Relaxed crystal structures

Mg2TeSe (P-6m2), relaxed in r2SCAN+rVV10:
{"group": "P-6m2", "cell": {"a": 4.013, "c": 6.65}, "sites": [["Mg", "2g", 0, 0, 0.2623], ["Te", "1c", "1/3", "2/3", 0], ["Se", "1f", "2/3", "1/3", 0.5]]}

MgCdS2 (P4/mmm), relaxed in r2SCAN+rVV10:
{"group": "P4/mmm", "cell": {"a": 3.768, "c": 5.337}, "sites": [["Cd", "1a", 0, 0, 0], ["Mg", "1d", 0.5, 0.5, 0.5], ["S", "1c", 0.5, 0.5, 0], ["S", "1b", 0, 0, 0.5]]}

MgCd3TeS3 (P3m1), relaxed in r2SCAN+rVV10:
{"group": "P3m1", "cell": {"a": 4.225, "c": 13.759}, "sites": [["Cd", "1a", 0, 0, 0], ["Te", "1b", "1/3", "2/3", 0.0909], ["Cd", "1b", "1/3", "2/3", 0.2959], ["S", "1a", 0, 0, 0.3524], ["Mg", "1a", 0, 0, 0.5301], ["S", "1b", "1/3", "2/3", 0.5757], ["Cd", "1b", "1/3", "2/3", 0.7606], ["S", "1a", 0, 0, 0.8165]]}

MgZn3TeS3 (P3m1), relaxed in r2SCAN+rVV10:
{"group": "P3m1", "cell": {"a": 3.976, "c": 12.999}, "sites": [["Zn", "1a", 0, 0, 0], ["Te", "1b", "1/3", "2/3", 0.0844], ["Zn", "1b", "1/3", "2/3", 0.2868], ["S", "1a", 0, 0, 0.3402], ["Mg", "1a", 0, 0, 0.529], ["S", "1b", "1/3", "2/3", 0.5897], ["Zn", "1b", "1/3", "2/3", 0.7692], ["S", "1a", 0, 0, 0.8219]]}

MgZn3TeS3 (Pmn21), relaxed in r2SCAN+rVV10:
{"group": "Pmn2_1", "cell": {"a": 7.959, "b": 6.935, "c": 6.427}, "sites": [["Zn", "4b", 0.2345, 0.3478, 0.01], ["Mg", "2a", 0, 0.8448, 0.9479], ["Zn", "2a", 0, 0.2039, 0.5099], ["S", "4b", 0.2436, 0.3422, 0.3735], ["S", "2a", 0, 0.1934, 0.8731], ["Te", "2a", 0, 0.8434, 0.3825]]}

MgZn3TeS3 (Cm), relaxed in r2SCAN+rVV10:
{"group": "Cm", "cell": {"a": 7.938, "b": 7.992, "c": 6.887, "beta": 125.75}, "sites": [["Mg", "2a", 0.967, 0, 0.978], ["Zn", "2a", 0.5167, 0, 0.9894], ["Zn", "4b", 0.5132, 0.2685, 0.517], ["Te", "2a", 0.3881, 0, 0.2571], ["S", "2a", 0.8791, 0, 0.2625], ["S", "4b", 0.8801, 0.2594, 0.7471]]}

MgZn3TeS3 (Cmc21), relaxed in r2SCAN+rVV10:
{"group": "Cmc2_1", "cell": {"a": 7.938, "b": 13.771, "c": 6.507}, "sites": [["Mg", "4a", 0, 0.0847, 0], ["Zn", "4a", 0, 0.4029, 0.454], ["Zn", "8b", 0.235, 0.1728, 0.4997], ["Te", "4a", 0, 0.4145, 0.8536], ["S", "4a", 0, 0.0868, 0.3807], ["S", "8b", 0.2489, 0.1713, 0.8591]]}
